Relaxed structures: Ra2TeH2

The outermost plane of H on both faces of a (101) film of Ra2TeH2 was replaced by F, Cl or I. The film has 10 atoms in its cell. They relaxed, at the in-plane lattice that an earlier step gave it.

A (101) film of Ra2TeH2, about 8 Å thick (on the ordered crystal's own axes), relaxed in PBEsol (VASP):
10
Lattice="4.4474 0 0 -2.2237 7.4175 0 0 0 20.2992" pbc="T T F"
Ra 2.224 0.853 6.713
H 0 2.282 6.812
Te 2.224 6.156 8.214
H 2.224 1.931 9.024
Ra 0 3.512 9.309
Ra 0 7.324 10.99
H 0 1.487 11.275
Te 2.224 4.68 12.085
H 2.224 1.136 13.487
Ra 0 2.565 13.586

A (101) film of Ra2TeH2, about 8 Å thick (on the ordered crystal's own axes), with F for the outermost H, relaxed in PBEsol (VASP):
10
Lattice="4.4474 0 0 -2.2237 7.4175 0 0 0 19.8747" pbc="T T F"
Ra 2.224 0.906 6.548
F 0 2.264 6.66
Te 2.224 6.135 7.982
H 2.224 1.947 8.855
Ra 0 3.523 9.093
Ra 0 7.312 10.782
H 0 1.471 11.019
Te 2.224 4.701 11.892
F 2.224 1.154 13.215
Ra 0 2.512 13.327

A (101) film of Ra2TeH2, about 8 Å thick (on the ordered crystal's own axes), with Cl for the outermost H, relaxed in PBEsol (VASP):
10
Lattice="4.4474 0 0 -2.2237 7.4175 0 0 0 19.8747" pbc="T T F"
Cl 0 2.694 5.899
Ra 2.224 0.624 6.378
Te 2.224 6.212 8.13
H 2.224 1.876 8.672
Ra 0 3.475 9.063
Ra 0 7.361 10.812
H 0 1.543 11.203
Te 2.224 4.624 11.744
Ra 0 2.795 13.497
Cl 2.224 0.725 13.976

A (101) film of Ra2TeH2, about 8 Å thick (on the ordered crystal's own axes), with I for the outermost H, relaxed in PBEsol (VASP):
10
Lattice="4.4474 0 0 -2.2237 7.4175 0 0 0 19.8747" pbc="T T F"
I 0 3.041 5.452
Ra 2.224 0.499 6.308
Te 2.224 6.253 8.181
H 2.224 1.852 8.604
Ra 0 3.448 9.058
Ra 0 7.388 10.817
H 0 1.566 11.271
Te 2.224 4.583 11.693
Ra 0 2.92 13.567
I 2.224 0.378 14.423
